Relaxed structures from a DFT study of the (-212) twin boundary in monoclinic HfO2

They can include metastable forms and reference structures, such as a clean host or a free molecule. Learned potentials proposed many of the starting structures, and made any amorphous part.

One form of the boundary (68 Hf and 136 O atoms), relaxed in r2SCAN:
204
Lattice="6.7285 0 0 3.2239 11.0975 0 -3.214 -4.5598 32.0466" pbc="T T T"
Hf 3.37 5.655 0.331
O 6.411 3.561 0.472
O 8.108 6.687 0.534
O 3.14 1.211 0.642
O 4.64 9.927 0.624
Hf 1.626 2.735 0.789
O 5.284 6.062 1.125
Hf 5.116 2.14 1.184
O 8.567 9.276 1.226
O 3.602 3.648 1.31
O 0.321 1.311 1.513
Hf 6.608 10.267 1.47
Hf 3.36 10.467 2.124
O 6.404 8.389 2.209
O 4.888 0.386 2.502
O 3.117 6.034 2.471
O 1.462 3.602 2.633
Hf 8.321 7.564 2.59
O 2.061 -0.249 2.893
Hf 5.111 6.987 2.974
O 3.577 8.479 3.001
O 5.304 2.994 3.207
O 7.03 6.109 3.228
Hf 3.359 4.082 3.441
Hf 6.84 4.259 4.041
O 3.277 2.187 4.324
O 4.861 5.284 4.331
O -0.017 -0.3 4.371
O 8.179 8.419 4.418
Hf 1.95 0.752 4.635
Hf 5.137 1.176 4.556
O 7.09 2.22 4.789
O 2.022 4.664 4.933
O 5.28 7.895 4.894
O 3.693 -0.268 5.105
Hf 3.38 8.818 5.138
Hf 6.915 8.965 6.132
O 6.51 4.402 6.178
O 3.253 6.962 6.212
Hf 5.104 5.989 6.428
O 7.007 6.906 6.517
O 1.662 1.031 6.596
O 5.36 1.444 6.656
O 8.872 9.173 6.716
Hf 1.786 5.516 6.847
O 4.787 9.433 6.841
Hf 0.348 2.505 6.882
O 3.661 4.643 7.284
O 3.761 -0.871 7.952
Hf 3.378 8.213 8.133
O 1.403 3.87 8.175
O 5 6.981 8.215
Hf 1.934 -0.071 8.326
O 3.25 1.569 8.587
O 1.989 6.812 8.569
Hf 5.066 0.583 8.704
O 0.247 1.601 8.72
O -0.025 -0.938 8.941
Hf 3.42 3.552 9.158
O 5.283 4.474 9.153
Hf 6.843 3.392 10.016
O 5.031 2.256 10.116
Hf 5.277 6.281 10.189
O 3.678 7.9 10.213
O 2.167 -0.735 10.255
O 7.205 5.359 10.321
O 2.004 2.883 10.591
O 6.644 7.828 10.618
O 4.963 -0.238 10.74
O 3.313 5.3 10.682
Hf 1.791 6.855 10.653
Hf 0.257 -1.197 11.072
Hf 3.488 -1.494 11.662
O 0.41 0.705 11.822
O 1.952 8.641 11.96
Hf 5.147 1.486 12.094
O 6.613 3.157 12.19
O 5.37 5.647 12.168
O 3.798 2.976 12.431
Hf 1.856 2.114 12.484
O 4.816 9.162 12.46
O 3.248 0.508 12.614
O 1.576 6.095 12.675
Hf 3.527 5.006 12.865
Hf 6.719 4.9 13.537
O 3.732 -1.81 13.815
O 1.839 3.809 13.781
O 3.673 6.898 13.787
O 5.434 0.734 13.977
Hf 1.777 7.794 13.999
O 4.873 4.39 14.342
Hf 4.983 8.37 14.339
O 1.523 1.275 14.508
O 6.518 6.85 14.501
O -0.151 -1.827 14.591
Hf 3.508 0.225 14.758
Hf 0.01 0.04 15.413
O 1.986 -0.998 15.646
O 3.666 2.095 15.6
O 6.971 4.496 15.695
Hf 1.745 2.979 15.845
O 1.916 6.988 15.877
O 4.822 -0.45 16.169
Hf 4.994 3.559 16.201
O -0.233 2.041 16.351
O 3.073 4.443 16.447
O 4.752 7.536 16.4
Hf 6.728 6.498 16.634
Hf 3.231 6.313 17.289
O 0.22 -0.312 17.546
O 5.215 5.263 17.538
O 6.89 8.365 17.455
Hf 1.755 -1.832 17.707
O 1.866 2.148 17.705
Hf 4.961 -1.256 18.047
O 1.305 5.804 18.07
O 3.006 8.347 18.232
O 3.065 -0.36 18.26
O 4.899 2.728 18.265
Hf 0.02 1.638 18.509
Hf 3.212 1.532 19.182
O 5.162 0.443 19.372
O 3.491 6.03 19.432
O 1.922 -2.625 19.586
O 2.94 3.562 19.615
Hf 4.883 4.424 19.562
O 1.369 0.891 19.879
O 0.126 3.381 19.857
Hf 1.591 5.052 19.953
O 4.787 -2.103 20.087
O 6.328 5.833 20.224
Hf 3.251 8.031 20.384
Hf 6.482 7.735 20.975
O 1.776 6.776 21.307
O 0.094 -1.29 21.428
Hf 4.948 -0.317 21.393
O 3.425 1.238 21.364
O 4.735 3.655 21.456
O -0.467 1.179 21.726
O 3.061 -1.363 21.833
O 4.572 7.272 21.792
Hf 1.461 0.257 21.858
O 1.708 4.282 21.93
Hf -0.104 3.145 22.03
O 1.456 2.064 22.894
Hf 3.318 2.986 22.888
O 6.763 7.476 23.106
O 6.492 4.936 23.326
Hf 1.673 5.954 23.342
O 4.749 -0.275 23.478
O 3.489 4.969 23.46
Hf 4.804 6.609 23.72
O 1.738 -0.444 23.832
Hf 3.36 -1.675 23.913
O 5.335 2.668 23.872
O 2.977 7.409 24.095
O 3.078 1.894 24.763
O 1.951 -2.895 25.205
Hf 4.952 1.021 25.199
Hf 6.39 4.033 25.164
O -2.133 -2.635 25.331
O 1.378 5.094 25.391
O -0.268 -0.369 25.529
O 5.077 5.507 25.45
Hf 1.635 0.549 25.618
O 3.485 -0.424 25.834
Hf -0.177 -2.427 25.915
O 0.228 2.136 25.869
Hf 3.358 -2.28 26.909
O 3.046 6.806 26.942
O 4.716 1.874 27.114
O 1.458 -1.357 27.152
O -0.352 4.318 27.257
Hf 4.788 5.786 27.412
Hf 1.602 5.362 27.491
O -1.44 -1.881 27.629
O 1.878 1.254 27.716
O 3.461 4.351 27.722
O 6.756 6.838 27.676
Hf -0.102 2.279 28.005
Hf 3.379 2.456 28.606
O -0.292 0.429 28.818
O 1.434 3.543 28.84
O 3.162 -1.941 29.046
Hf 1.628 -0.449 29.072
O 4.678 6.787 29.153
O 5.277 2.936 29.413
Hf -1.583 -1.026 29.457
O 1.85 6.152 29.545
O 3.622 0.504 29.575
O 0.335 -1.852 29.838
Hf 3.379 -3.93 29.923
O 6.417 5.226 30.534
Hf 0.13 -3.729 30.577
O 3.137 2.89 30.736
O -1.828 -2.739 30.82
O 1.455 0.475 30.922
Hf 1.623 4.398 30.863
Hf 5.112 3.803 31.258
O 2.098 -3.389 31.423
O 3.598 5.326 31.405
O -1.369 -0.149 31.513
O 0.327 2.976 31.575
Hf 3.368 0.883 31.716

One form of the boundary (64 Hf and 128 O atoms), relaxed in r2SCAN:
192
Lattice="6.7285 0 0 3.2239 11.0975 0 -3.2991 0.2148 30.2956" pbc="T T T"
Hf 3.361 5.649 0.345
O 6.425 3.573 0.46
O 3.133 1.202 0.591
O 8.096 6.686 0.551
O 4.663 9.87 0.713
Hf 1.631 2.713 0.769
Hf 5.101 2.138 1.126
O 5.287 6.074 1.1
O 3.598 3.638 1.299
O 8.566 9.256 1.292
O 0.306 1.285 1.403
Hf 6.58 10.286 1.545
Hf 3.376 10.518 2.156
O 6.399 8.397 2.316
O 4.884 0.421 2.447
O 3.125 6.022 2.455
O 1.473 3.532 2.637
Hf 8.326 7.534 2.561
Hf 5.109 6.896 2.947
O 5.275 10.957 2.981
O 3.611 8.458 3.051
O 5.316 2.974 3.165
O 7.027 6.073 3.193
Hf 3.355 3.982 3.477
Hf 6.857 4.215 4.038
O 4.854 5.225 4.347
O 3.14 10.805 4.314
O 8.199 8.386 4.439
Hf 5.136 1.202 4.507
O 3.262 2.166 4.458
O 0.35 2.245 4.897
O 2.057 4.75 4.877
O 5.254 7.69 4.922
Hf 1.909 0.627 4.959
Hf 3.452 8.844 5.061
O 7.043 10.835 5.067
Hf 6.846 8.907 5.842
O 4.949 9.872 5.992
O 6.588 4.515 6.128
Hf 5.113 6.08 6.445
O 3.24 7.219 6.352
O 5.446 1.213 6.561
O 6.984 6.961 6.586
Hf 1.762 5.484 6.816
O 1.691 1.33 6.916
Hf 0.09 2.613 7.005
O 8.503 9.391 7.033
O 3.693 4.778 7.185
O 1.504 3.917 8.235
Hf 3.233 8.236 8.244
O 5.632 3.767 8.398
O 4.924 7.142 8.411
O 3.757 10.155 8.449
Hf 8.448 11.128 8.365
O 1.92 6.67 8.515
O 3.806 1.557 8.571
Hf 1.941 0.618 8.853
O -0.028 1.519 8.891
O 6.587 10.212 8.949
Hf 3.682 3.582 9.002
Hf 0.113 3.319 9.995
O 3.64 5.33 10.132
O 2.018 2.38 10.22
O 1.971 10.395 10.31
O 6.977 7.792 10.392
O 3.245 7.967 10.396
Hf 1.795 6.455 10.48
Hf 5.135 6.813 10.549
O 4.948 2.909 10.699
O 6.687 5.3 10.712
O 4.877 10.915 10.89
Hf 6.814 9.815 11.001
Hf 3.326 9.738 11.733
O 5.146 8.561 11.911
O 3.784 0.584 11.99
O 0.338 3.01 12.128
Hf 1.884 1.506 12.197
O 2.014 5.528 12.267
O 1.477 9.05 12.426
Hf 5.062 2.086 12.538
O 4.86 6.034 12.624
O -0.135 0.557 12.694
O 3.17 2.963 12.851
Hf 0.107 5.004 13.012
Hf 3.347 4.82 13.646
O 6.979 6.906 13.742
O 5.31 3.82 13.907
O 3.559 9.31 13.854
Hf 5.071 7.779 13.966
O 2.004 0.704 14.072
Hf 1.582 8.369 14.352
O 1.404 4.391 14.46
O 3.109 6.854 14.524
O 4.863 1.258 14.625
O 6.387 9.254 14.555
Hf 0.101 0.216 14.835
Hf 6.553 11.096 15.461
O 0.266 2.059 15.74
O 1.79 10.054 15.67
O 3.545 4.459 15.771
O 5.249 6.921 15.836
Hf 5.072 2.943 15.943
O 4.649 10.609 16.223
Hf 1.583 3.533 16.33
O 3.095 2.002 16.442
O 1.343 7.492 16.389
O -0.326 4.407 16.553
Hf 3.306 6.492 16.649
Hf 6.547 6.309 17.283
O 3.483 8.35 17.445
O 6.788 10.755 17.602
O 1.794 5.278 17.671
Hf 1.592 9.226 17.757
O 5.176 2.263 17.87
O 4.639 5.785 18.029
Hf 4.769 9.807 18.099
O 6.316 8.302 18.168
O 2.869 10.728 18.306
O 1.508 2.751 18.385
Hf 3.327 1.575 18.563
Hf -0.161 1.498 19.295
O 1.776 0.397 19.405
O -0.034 6.012 19.583
O 1.705 8.403 19.596
Hf 1.518 4.5 19.747
Hf 4.858 4.857 19.816
O 3.408 3.345 19.899
O -0.323 3.52 19.903
O 4.682 0.917 19.985
O 4.635 8.932 20.076
O 3.014 5.982 20.163
Hf 6.54 7.993 20.301
O 0.067 1.101 21.347
Hf 2.971 7.731 21.294
O 6.681 9.794 21.405
Hf 4.712 10.694 21.442
O 2.847 9.756 21.724
O 2.896 1.157 21.846
O 4.733 4.643 21.78
Hf -1.795 0.185 21.931
O 1.729 4.17 21.885
O 1.021 7.546 21.897
Hf 3.42 3.076 22.052
O 5.149 7.395 22.061
O 2.96 6.534 23.11
O -1.849 1.921 23.262
Hf 6.563 8.7 23.29
O 4.962 9.982 23.38
Hf 4.891 5.828 23.48
O -0.331 4.352 23.71
O 1.208 10.099 23.735
O 3.413 4.094 23.943
Hf 1.54 5.232 23.851
O 0.065 6.798 24.168
O 1.705 1.44 24.303
Hf -0.193 2.405 24.453
O -0.389 0.478 25.229
Hf 3.202 2.468 25.235
Hf 4.744 10.685 25.337
O 1.399 3.622 25.373
O 4.597 6.562 25.418
O 6.303 9.067 25.399
O 3.392 9.146 25.838
Hf 1.517 10.11 25.789
O -1.546 2.926 25.857
O 1.8 6.087 25.948
O 3.514 0.507 25.982
Hf -0.203 7.097 26.258
Hf 3.299 7.33 26.819
O -0.373 5.24 27.102
O 1.338 8.338 27.131
O 3.042 2.855 27.245
O 1.378 0.355 27.315
Hf 1.544 4.416 27.349
Hf -1.673 3.778 27.734
O 5.18 7.78 27.659
O 3.529 5.291 27.841
O 1.769 10.891 27.849
O 0.254 2.915 27.979
Hf 3.277 0.794 28.14
Hf 0.074 1.026 28.75
O 6.347 10.027 28.893
O -1.913 2.056 29.004
O 3.055 7.675 28.997
O 1.366 5.238 29.195
Hf 1.553 9.175 29.169
Hf 5.022 8.6 29.526
O 1.99 1.443 29.583
O -1.442 4.626 29.745
O 3.521 10.11 29.705
O 0.229 7.739 29.836
Hf 3.293 5.663 29.951

One form of the boundary (68 Hf and 136 O atoms), relaxed in r2SCAN:
204
Lattice="6.7285 0 0 3.2239 11.0975 0 -3.2009 -4.7117 32.0618" pbc="T T T"
Hf 3.367 5.655 0.329
O 6.418 3.571 0.497
O 8.11 6.691 0.537
O 3.145 1.202 0.625
O 4.649 9.885 0.669
Hf 1.628 2.717 0.769
O 5.28 6.081 1.115
Hf 5.114 2.131 1.171
O 8.564 9.272 1.248
O 3.599 3.644 1.291
O 0.304 1.282 1.454
Hf 6.592 10.271 1.499
Hf 3.364 10.47 2.146
O 6.409 8.397 2.257
O 4.883 0.382 2.517
O 3.119 6.02 2.462
Hf 8.327 7.557 2.599
O 1.484 3.504 2.654
O 2.05 -0.18 2.912
Hf 5.115 6.969 2.969
O 3.587 8.465 3.017
O 5.298 2.973 3.181
O 7.035 6.084 3.2
Hf 3.378 4.055 3.425
Hf 6.855 4.228 4.016
O 4.874 5.26 4.318
O -0.02 -0.317 4.384
O 3.291 2.206 4.417
O 8.193 8.393 4.44
Hf 5.108 1.136 4.577
Hf 1.909 0.803 4.697
O 7.01 2.235 4.862
O 2.057 4.696 4.883
O 5.284 7.844 4.918
O 3.631 -0.292 5.119
Hf 3.387 8.799 5.144
O 6.594 4.464 6.11
O 3.263 6.96 6.229
Hf 6.931 8.959 6.158
Hf 5.145 6.001 6.381
O 1.551 1.008 6.641
O 7.012 6.923 6.576
O 5.335 1.258 6.67
O 8.89 9.157 6.734
Hf 1.794 5.464 6.807
O 4.8 9.343 6.903
Hf 6.883 2.552 6.983
O 3.674 4.686 7.261
O 3.762 -0.93 7.983
O 1.524 3.764 8.126
Hf 3.377 8.146 8.126
Hf 1.893 -0.11 8.324
O 4.979 6.811 8.285
O 5.564 3.571 8.357
O 3.27 1.486 8.595
O 1.977 6.76 8.571
Hf 5.067 0.515 8.705
O 0.307 1.428 8.799
O -0.049 -1.053 8.981
Hf 3.51 3.458 8.996
Hf 6.87 3.256 9.967
O 6.992 5.288 10.108
O 5.029 2.246 10.243
O 3.643 7.821 10.25
O 2.154 -0.804 10.277
Hf 5.245 6.396 10.27
O 3.438 5.157 10.523
O 2.019 2.81 10.585
Hf 1.753 6.746 10.599
O 6.657 7.791 10.643
O 4.975 -0.28 10.781
Hf 0.25 -1.245 11.09
Hf 3.494 -1.503 11.697
O 0.42 0.632 11.876
O 1.932 8.548 11.945
Hf 5.166 1.435 12.131
O 6.639 3.1 12.228
O 5.382 5.593 12.176
Hf 1.86 2.063 12.48
O 3.799 2.904 12.49
O 4.821 9.072 12.463
O 3.254 0.445 12.641
O 1.594 5.957 12.564
Hf 3.555 4.908 12.845
Hf 6.732 4.81 13.553
O 3.735 -1.872 13.833
O 1.857 3.751 13.812
O 3.665 6.818 13.769
O 5.433 0.653 14.021
Hf 1.789 7.716 13.968
O 4.876 4.335 14.348
Hf 4.985 8.293 14.343
O 1.527 1.199 14.531
O 6.544 6.776 14.471
O -0.156 -1.907 14.587
Hf 3.509 0.155 14.787
Hf 0.005 -0.039 15.436
O 3.673 2.024 15.611
O 1.978 -1.078 15.667
O 6.973 4.418 15.697
Hf 1.753 2.898 15.849
O 1.928 6.91 15.855
O 4.823 -0.524 16.207
Hf 4.999 3.488 16.213
O -0.221 1.968 16.365
O 4.773 7.464 16.395
O 3.079 4.362 16.451
Hf 6.746 6.424 16.626
Hf 3.243 6.231 17.275
O 5.225 5.187 17.531
O 6.907 8.292 17.475
O 0.207 -0.39 17.591
Hf 1.767 -1.907 17.718
O 1.875 2.051 17.714
O 1.318 5.733 18.041
Hf 4.962 -1.33 18.093
O 3.016 8.258 18.229
O 3.087 -0.432 18.293
O 4.894 2.634 18.25
Hf 0.019 1.576 18.509
Hf 3.196 1.477 19.216
O 3.498 5.94 19.421
O 5.157 0.429 19.497
O 1.931 -2.686 19.598
O 2.953 3.481 19.572
Hf 4.892 4.322 19.582
O 0.113 3.286 19.834
O 1.369 0.793 19.886
Hf 1.585 4.951 19.93
O 4.82 -2.163 20.116
O 6.332 5.754 20.186
Hf 3.258 7.889 20.365
Hf 6.502 7.631 20.972
O 1.776 6.666 21.281
O 0.094 -1.406 21.419
Hf 4.999 -0.36 21.463
O 3.313 1.228 21.539
O 4.732 3.575 21.477
O 3.108 -1.435 21.812
Hf 1.506 -0.01 21.792
O 1.723 4.14 21.819
O 4.598 7.19 21.785
O -0.241 1.098 21.954
Hf -0.119 3.13 22.095
Hf 3.242 2.928 23.066
O 6.801 7.439 23.081
O 6.445 4.957 23.263
Hf 1.684 5.871 23.356
O 4.774 -0.374 23.491
O 3.482 4.9 23.467
O 1.187 2.815 23.705
Hf 4.859 6.496 23.737
O 1.773 -0.425 23.777
Hf 3.375 -1.76 23.936
O 5.228 2.622 23.936
O 2.99 7.316 24.079
O 3.077 1.699 24.801
Hf -0.132 3.834 25.079
O 1.951 -2.957 25.159
O -2.139 -2.771 25.328
Hf 4.957 0.922 25.255
O 1.416 5.127 25.391
O 5.2 5.378 25.421
O -0.261 -0.537 25.486
Hf 1.606 0.385 25.68
O 3.488 -0.574 25.833
Hf -0.179 -2.573 25.904
O 0.158 1.922 25.952
Hf 3.364 -2.413 26.918
O 3.12 6.678 26.943
O 1.468 -1.458 27.144
O 4.694 1.69 27.179
O -0.258 4.151 27.199
Hf 4.842 5.583 27.365
Hf 1.643 5.25 27.485
O -1.442 -2.007 27.621
O 3.461 4.18 27.645
O 1.878 1.126 27.744
O 6.772 6.702 27.678
Hf -0.104 2.157 28.046
Hf 3.373 2.33 28.637
O -0.283 0.302 28.862
O 1.453 3.413 28.881
O 3.164 -2.079 29.044
Hf 1.636 -0.583 29.092
O 4.701 6.566 29.15
O 5.268 2.882 29.408
Hf -1.575 -1.171 29.463
O 1.869 6.003 29.544
O 3.632 0.366 29.599
O 0.342 -2.011 29.805
Hf 3.387 -4.085 29.915
Hf 0.16 -3.885 30.563
O 6.447 5.104 30.608
O -1.813 -2.886 30.814
O 3.153 2.741 30.77
O 1.471 0.305 30.947
Hf 1.638 4.254 30.891
Hf 5.124 3.669 31.292
O 2.102 -3.499 31.392
O 3.607 5.184 31.437
O -1.358 -0.305 31.525
O 0.333 2.815 31.565
Hf 3.385 0.731 31.733
